Relaxed structures from a DFT study of anatase TiO2; (112) film at 0% biaxial strain

They can include metastable forms, forms that only their symmetry keeps from distorting, and reference structures, such as a clean host or a free molecule. Many lattices were held, and may come from another functional. Learned potentials proposed many of the starting structures, and made any amorphous part.

A crystal, started in the anatase structure (TiO2), relaxed in PBEsol while clamped as a (112) film:
{"group": "C2/c", "cell": {"a": 5.331, "b": 5.331, "c": 5.47, "beta": 119.16}, "sites": [["O", "8f", 0.2075, 0.1249, 0.165], ["Ti", "4e", 0, 0.1251, 0.75]]}

A crystal, started in the anatase structure (TiO2), relaxed in r2SCAN+rVV10 while clamped as a (112) film:
{"group": "C2/c", "cell": {"a": 5.338, "b": 5.338, "c": 5.461, "beta": 119.25}, "sites": [["O", "8f", 0.208, 0.125, 0.166], ["Ti", "4e", 0, 0.1251, 0.75]]}

A crystal, started in the anatase structure (TiO2), relaxed in LDA while clamped as a (112) film:
{"group": "C2/c", "cell": {"a": 5.292, "b": 5.292, "c": 5.42, "beta": 119.21}, "sites": [["O", "8f", 0.208, 0.1249, 0.1659], ["Ti", "4e", 0, 0.1251, 0.75]]}
